Relaxed point defects in LiSe2CaSrSbAl (R-3m)

Each is one defect in a periodic cell, named by the atoms that it adds and removes. Nearby atoms may have rearranged, and its site needn't be the most stable one. Unless it was free, the lattice is the bulk crystal's, which may come from another functional.

One Se vacancy (Al14Ca14Li14Sb14Se27Sr14), relaxed in r2SCAN:
97
Lattice="8.6272 7.4714 0 -19.4112 -3.7357 0 -4.3136 -2.4905 23.0444" pbc="T T T"
Li -15.098 -1.245 0.874
Li -10.783 -1.245 0.868
Li -6.471 -1.244 0.868
Li -8.628 2.49 0.868
Li -4.313 2.49 0.867
Li -0.001 2.49 0.867
Li 6.47 6.227 0.867
Se -17.249 -2.488 1.739
Se -12.946 -2.487 1.738
Se -10.788 1.244 1.73
Se -6.47 1.249 1.73
Se -2.157 1.245 1.726
Se 0.003 4.979 1.73
Se 4.313 4.975 1.738
Ca -19.413 -3.737 3.41
Ca -12.941 0 3.41
Ca -8.628 0 3.411
Ca -4.314 0.002 3.41
Ca -6.471 3.736 3.41
Ca -2.155 3.735 3.41
Ca 2.157 3.736 3.41
Se -10.787 -1.245 5.078
Se -6.469 -1.247 5.078
Se -8.627 2.494 5.078
Se -4.315 2.495 5.077
Se 0.004 2.49 5.077
Se 6.467 6.222 5.078
Sr -17.23 -2.476 6.913
Sr -12.966 -2.475 6.913
Sr -10.787 1.245 6.932
Sr -6.471 1.249 6.932
Sr -2.157 1.246 6.929
Sr 0.002 4.98 6.931
Sr 4.312 4.952 6.913
Sb -19.402 -3.729 9.154
Sb -12.941 0.002 9.169
Sb -8.628 0 9.168
Sb -4.313 -0.01 9.153
Sb -6.47 3.735 9.17
Sb -2.167 3.74 9.153
Sb 2.155 3.736 9.17
Al -15.097 -1.245 10.244
Al -10.783 -1.246 10.243
Al -6.467 -1.245 10.243
Al -8.626 2.492 10.243
Al -4.311 2.483 10.237
Al -0.007 2.494 10.237
Al 6.479 6.231 10.237
Al -21.568 -4.98 12.794
Al -15.099 -1.246 12.798
Al -10.786 -1.247 12.798
Al -6.471 -1.245 12.798
Al -8.629 2.491 12.798
Al -4.314 2.488 12.794
Al -0.004 2.49 12.794
Sb -17.256 -2.49 13.875
Sb -12.941 -2.493 13.875
Sb -8.626 -2.491 13.876
Sb -10.784 1.244 13.875
Sb -6.47 1.246 13.876
Sb -2.156 1.245 13.877
Sb 4.316 4.982 13.875
Sr -19.411 -3.737 16.115
Sr -15.098 -3.736 16.114
Sr -12.94 -0.002 16.114
Sr -8.627 -0.001 16.114
Sr -4.313 0 16.115
Sr -2.156 3.735 16.115
Sr 2.158 3.736 16.114
Se -21.568 -4.982 17.97
Se -15.097 -1.246 17.97
Se -10.784 -1.246 17.97
Se -6.47 -1.245 17.97
Se -8.627 2.49 17.97
Se -4.314 2.491 17.97
Se 0.001 2.49 17.97
Ca -17.255 -2.491 19.644
Ca -12.941 -2.491 19.645
Ca -8.627 -2.491 19.644
Ca -10.784 1.245 19.644
Ca -6.47 1.245 19.644
Ca -2.156 1.245 19.644
Ca 4.314 4.981 19.644
Se -19.411 -3.736 21.33
Se -15.098 -3.736 21.329
Se -12.941 0 21.329
Se -8.627 0.001 21.328
Se -4.313 0 21.328
Se -2.156 3.735 21.329
Se 2.156 3.735 21.328
Li -21.566 -4.98 22.191
Li -15.099 -1.246 22.189
Li -10.784 -1.244 22.189
Li -6.47 -1.245 22.188
Li -8.629 2.491 22.191
Li -4.313 2.49 22.189
Li 0 2.488 22.191
